Relaxed structures from a DFT study of Si2Cl6 adsorbed on chlorinated monoclinic HfO2(-111), with 2.3 terminal Cl and 6.9 bridging Cl per nm²

They can include metastable forms and reference structures, such as a clean host or a free molecule. Learned potentials proposed many of the starting structures, and made any amorphous part.

A slab (Cl30Hf36O60Si2), relaxed in r2SCAN+rVV10 with the first 42 atoms held:
128
Lattice="11.8704 0 0 -4.9449 11.0328 0 0 0 32" pbc="T T F"
Cl 4.511 2.11 5
Cl -1.092 5.788 5.001
Cl 5.171 9.465 5
Cl -0.351 2.509 5.469
Cl 5.913 6.187 5.468
Cl 0.31 9.863 5.469
Cl 7.944 3.608 5.684
Cl 2.34 7.286 5.684
Cl -3.265 10.963 5.684
Cl 7.888 0.628 5.99
Cl 2.283 4.305 5.99
Cl -3.322 7.982 5.99
O 10.39 0.469 7.192
Hf 9.594 2.335 7.177
O 4.785 4.146 7.191
Hf 3.989 6.012 7.177
O -0.821 7.824 7.192
Hf -1.616 9.69 7.177
Hf 3.752 2.41 7.281
Hf -1.853 6.087 7.281
Hf 4.412 9.765 7.281
O 4.139 0.48 7.472
O -1.466 4.158 7.473
O 4.799 7.835 7.473
Hf 6.124 0.074 7.667
Hf 0.519 3.752 7.667
Hf 6.784 7.429 7.666
O 1.78 2.051 7.759
O 8.045 5.729 7.76
O 2.44 9.406 7.759
Hf 0.452 0.42 7.875
Hf 6.717 4.098 7.874
Hf 1.112 7.775 7.874
O 5.896 2.092 8.122
O 0.29 5.77 8.122
O 6.556 9.447 8.122
O -0.585 2.196 8.509
O 5.681 5.873 8.509
O 0.076 9.551 8.509
O 8.383 2.891 8.671
O 2.777 6.569 8.671
O -2.828 10.246 8.671
O 3.76 2.921 9.388
O -1.846 6.599 9.389
O 4.42 10.276 9.388
O 6.624 0.19 9.748
O 1.019 3.868 9.747
O 7.284 7.545 9.747
O 0.229 0.289 9.986
O 6.495 3.967 9.985
O 0.89 7.644 9.986
Hf 5.44 2.032 10.282
Hf -0.167 5.711 10.285
Hf 6.099 9.387 10.284
O 4.192 0.409 10.452
O -1.413 4.087 10.451
O 4.851 7.764 10.451
Hf -0.273 2.314 10.622
Hf 5.992 5.993 10.623
Hf 0.387 9.67 10.623
Hf 8.528 3.477 10.667
Hf 2.922 7.154 10.668
Hf -2.682 10.831 10.668
O 9.672 1.691 10.828
O 4.066 5.369 10.828
O -1.537 9.046 10.828
Hf 8.43 0.061 10.982
Hf 2.822 3.74 10.98
Hf -2.781 7.417 10.982
O 1.756 1.819 11.295
O 8.02 5.498 11.296
O 2.415 9.174 11.296
O 7.239 1.908 11.516
O 1.632 5.586 11.518
O -3.972 9.262 11.516
O 4.498 2.845 11.881
O -1.108 6.522 11.885
O 5.156 10.197 11.884
O -0.12 2.905 12.64
O 6.142 6.583 12.643
O 0.537 10.259 12.644
O 8.846 3.587 12.75
O -2.366 10.938 12.75
O 3.239 7.261 12.752
O 7.975 0.001 13.146
O 2.371 3.677 13.142
O -3.235 7.356 13.147
Hf 1.548 1.675 13.412
Hf 7.813 5.357 13.412
Hf 2.208 9.032 13.412
O 0.206 0.057 13.505
O 6.476 3.737 13.502
O 0.869 7.412 13.513
Hf 7.733 2.022 13.571
Hf 2.128 5.698 13.574
Hf -3.479 9.377 13.573
O 9.717 1.623 13.804
O 4.112 5.298 13.81
O -1.493 8.977 13.81
Hf 4.503 3.366 13.978
Hf -1.105 7.047 13.995
Hf 5.159 10.724 13.992
O 3.468 1.626 14.104
Hf -1.352 3.444 14.133
O -2.141 5.307 14.115
Hf 4.912 7.12 14.139
O 4.124 8.983 14.115
Hf -0.692 10.797 14.14
Cl 5.985 1.48 15.266
Cl 0.381 5.143 15.269
Cl 6.643 8.821 15.268
Cl 0.308 2.165 15.603
Cl 6.574 5.839 15.607
Cl 0.981 9.53 15.608
Cl 8.598 3.259 15.808
Cl 2.989 6.934 15.816
Cl -2.633 10.619 15.801
Cl 3.74 3.655 16.267
Cl -1.82 7.347 16.29
Cl 4.436 11.023 16.286
Cl 4.718 0.407 18.438
Cl 6.554 3.671 18.63
Cl 1.846 2.029 18.909
Cl 3.775 5.325 19.442
Si 3.71 1.705 19.652
Si 4.934 3.71 19.863
Cl 3.532 0.843 21.486
Cl 5.595 3.865 21.781

A slab (Cl30Hf36O60Si2), relaxed in r2SCAN+rVV10 with the first 42 atoms held:
128
Lattice="11.8704 0 0 -4.9449 11.0328 0 0 0 32" pbc="T T F"
Cl 4.511 2.11 5
Cl -1.092 5.788 5.001
Cl 5.171 9.465 5
Cl -0.351 2.509 5.469
Cl 5.913 6.187 5.468
Cl 0.31 9.863 5.469
Cl 7.944 3.608 5.684
Cl 2.34 7.286 5.684
Cl -3.265 10.963 5.684
Cl 7.888 0.628 5.99
Cl 2.283 4.305 5.99
Cl -3.322 7.982 5.99
O 10.39 0.469 7.192
Hf 9.594 2.335 7.177
O 4.785 4.146 7.191
Hf 3.989 6.012 7.177
O -0.821 7.824 7.192
Hf -1.616 9.69 7.177
Hf 3.752 2.41 7.281
Hf -1.853 6.087 7.281
Hf 4.412 9.765 7.281
O 4.139 0.48 7.472
O -1.466 4.158 7.473
O 4.799 7.835 7.473
Hf 6.124 0.074 7.667
Hf 0.519 3.752 7.667
Hf 6.784 7.429 7.666
O 1.78 2.051 7.759
O 8.045 5.729 7.76
O 2.44 9.406 7.759
Hf 0.452 0.42 7.875
Hf 6.717 4.098 7.874
Hf 1.112 7.775 7.874
O 5.896 2.092 8.122
O 0.29 5.77 8.122
O 6.556 9.447 8.122
O -0.585 2.196 8.509
O 5.681 5.873 8.509
O 0.076 9.551 8.509
O 8.383 2.891 8.671
O 2.777 6.569 8.671
O -2.828 10.246 8.671
O 3.76 2.92 9.387
O -1.846 6.599 9.389
O 4.419 10.276 9.389
O 6.624 0.19 9.747
O 1.019 3.868 9.747
O 7.284 7.545 9.748
O 0.229 0.288 9.986
O 6.495 3.966 9.986
O 0.89 7.645 9.985
Hf 5.44 2.031 10.28
Hf -0.168 5.711 10.285
Hf 6.098 9.387 10.285
O 4.192 0.41 10.452
O -1.413 4.087 10.452
O 4.852 7.764 10.451
Hf -0.273 2.314 10.623
Hf 5.993 5.993 10.622
Hf 0.388 9.671 10.623
Hf 8.528 3.476 10.668
Hf 2.922 7.155 10.667
Hf -2.683 10.831 10.668
O 9.672 1.691 10.828
O 4.067 5.369 10.826
O -1.538 9.046 10.829
Hf 8.43 0.061 10.984
Hf 2.821 3.741 10.977
Hf -2.781 7.417 10.982
O 1.755 1.819 11.295
O 8.021 5.497 11.295
O 2.415 9.176 11.297
O 7.238 1.907 11.518
O 1.633 5.588 11.516
O -3.972 9.262 11.518
O 4.498 2.845 11.879
O -1.108 6.521 11.884
O 5.157 10.2 11.885
O -0.123 2.902 12.643
O 6.146 6.586 12.64
O 0.537 10.26 12.643
O 8.847 3.584 12.752
O 3.239 7.264 12.75
O -2.367 10.938 12.751
O 7.974 0.001 13.15
O 2.37 3.678 13.136
O -3.233 7.355 13.147
Hf 1.547 1.677 13.412
Hf 7.815 5.355 13.411
Hf 2.209 9.032 13.414
O 0.208 0.056 13.511
O 6.476 3.736 13.499
O 0.869 7.414 13.51
Hf 7.733 2.022 13.576
Hf 2.129 5.698 13.573
Hf -3.478 9.376 13.574
O 9.717 1.621 13.811
O 4.116 5.301 13.795
O -1.493 8.977 13.811
Hf 4.502 3.368 13.967
Hf -1.104 7.046 13.994
Hf 5.161 10.724 13.996
O 3.466 1.628 14.104
Hf -1.352 3.442 14.139
O -2.141 5.305 14.115
Hf 4.914 7.119 14.135
O 4.127 8.983 14.112
Hf -0.692 10.798 14.137
Cl 5.975 1.488 15.273
Cl 0.379 5.144 15.263
Cl 6.647 8.817 15.271
Cl 0.316 2.169 15.609
Cl 6.573 5.834 15.604
Cl 0.979 9.535 15.608
Cl 8.593 3.259 15.812
Cl 2.983 6.939 15.805
Cl -2.621 10.616 15.809
Cl 3.711 3.684 16.242
Cl -1.816 7.342 16.291
Cl 4.438 11.018 16.289
Cl 6.179 2.984 18.695
Cl 1.405 4.609 18.759
Cl 2.61 1.5 18.899
Cl 4.917 6.069 18.862
Si 2.69 3.357 19.726
Si 4.894 4.21 19.693
Cl 5.549 4.362 21.614
Cl 2.09 3.223 21.666

A slab (Cl30Hf36O60Si2), relaxed in r2SCAN+rVV10 with the first 42 atoms held:
128
Lattice="11.8704 0 0 -4.9449 11.0328 0 0 0 32" pbc="T T F"
Cl 4.511 2.11 5
Cl -1.092 5.788 5.001
Cl 5.171 9.465 5
Cl -0.351 2.509 5.469
Cl 5.913 6.187 5.468
Cl 0.31 9.863 5.469
Cl 7.944 3.608 5.684
Cl 2.34 7.286 5.684
Cl -3.265 10.963 5.684
Cl 7.888 0.628 5.99
Cl 2.283 4.305 5.99
Cl -3.322 7.982 5.99
O 10.39 0.469 7.192
Hf 9.594 2.335 7.177
O 4.785 4.146 7.191
Hf 3.989 6.012 7.177
O -0.821 7.824 7.192
Hf -1.616 9.69 7.177
Hf 3.752 2.41 7.281
Hf -1.853 6.087 7.281
Hf 4.412 9.765 7.281
O 4.139 0.48 7.472
O -1.466 4.158 7.473
O 4.799 7.835 7.473
Hf 6.124 0.074 7.667
Hf 0.519 3.752 7.667
Hf 6.784 7.429 7.666
O 1.78 2.051 7.759
O 8.045 5.729 7.76
O 2.44 9.406 7.759
Hf 0.452 0.42 7.875
Hf 6.717 4.098 7.874
Hf 1.112 7.775 7.874
O 5.896 2.092 8.122
O 0.29 5.77 8.122
O 6.556 9.447 8.122
O -0.585 2.196 8.509
O 5.681 5.873 8.509
O 0.076 9.551 8.509
O 8.383 2.891 8.671
O 2.777 6.569 8.671
O -2.828 10.246 8.671
O 3.759 2.921 9.389
O -1.845 6.598 9.387
O 4.42 10.277 9.389
O 6.624 0.19 9.748
O 1.019 3.868 9.747
O 7.284 7.545 9.747
O 0.23 0.29 9.986
O 6.495 3.966 9.985
O 0.89 7.644 9.986
Hf 5.438 2.032 10.284
Hf -0.165 5.709 10.281
Hf 6.098 9.388 10.284
O 4.192 0.409 10.451
O -1.413 4.087 10.452
O 4.852 7.764 10.451
Hf -0.273 2.315 10.623
Hf 5.992 5.992 10.622
Hf 0.387 9.671 10.622
Hf 8.528 3.477 10.667
Hf 2.923 7.154 10.668
Hf -2.683 10.833 10.667
O 9.673 1.691 10.829
O 4.067 5.369 10.828
O -1.538 9.046 10.827
Hf 8.429 0.062 10.982
Hf 2.825 3.738 10.983
Hf -2.784 7.418 10.977
O 1.754 1.82 11.297
O 8.02 5.497 11.295
O 2.415 9.175 11.296
O 7.238 1.908 11.517
O 1.633 5.585 11.518
O -3.973 9.264 11.516
O 4.497 2.844 11.884
O -1.108 6.521 11.88
O 5.157 10.199 11.884
O -0.123 2.905 12.644
O 6.143 6.581 12.643
O 0.54 10.262 12.642
O -2.367 10.941 12.75
O 8.844 3.585 12.751
O 3.242 7.263 12.751
O 7.976 0.001 13.147
O 2.371 3.678 13.148
O -3.235 7.356 13.139
Hf 1.547 1.677 13.415
Hf 7.812 5.354 13.412
Hf 2.209 9.034 13.412
O 0.207 0.058 13.508
O 6.472 3.735 13.51
O 0.871 7.415 13.501
Hf 7.731 2.022 13.573
Hf 2.128 5.7 13.573
Hf -3.478 9.377 13.572
O 9.717 1.623 13.81
O 4.113 5.3 13.809
O -1.491 8.977 13.798
Hf 4.5 3.369 13.994
Hf -1.102 7.045 13.971
Hf 5.161 10.725 13.994
O 3.466 1.628 14.112
Hf -1.353 3.444 14.138
O -2.141 5.306 14.111
Hf 4.914 7.121 14.137
O 4.125 8.984 14.114
Hf -0.693 10.797 14.136
Cl 5.985 1.463 15.269
Cl 0.374 5.156 15.264
Cl 6.646 8.822 15.268
Cl 0.314 2.175 15.61
Cl 6.581 5.847 15.61
Cl 0.967 9.514 15.608
Cl 8.585 3.258 15.807
Cl 2.989 6.938 15.811
Cl -2.627 10.617 15.802
Cl 3.777 3.665 16.288
Cl -1.857 7.359 16.255
Cl 4.443 11.02 16.289
Cl 0.82 6.443 18.603
Cl -2.101 4.851 18.813
Cl -0.87 9.797 18.901
Cl 8.008 8.312 18.951
Si -0.914 6.273 19.659
Si -2.01 8.363 19.792
Cl -0.448 5.672 21.546
Cl -2.224 8.849 21.756
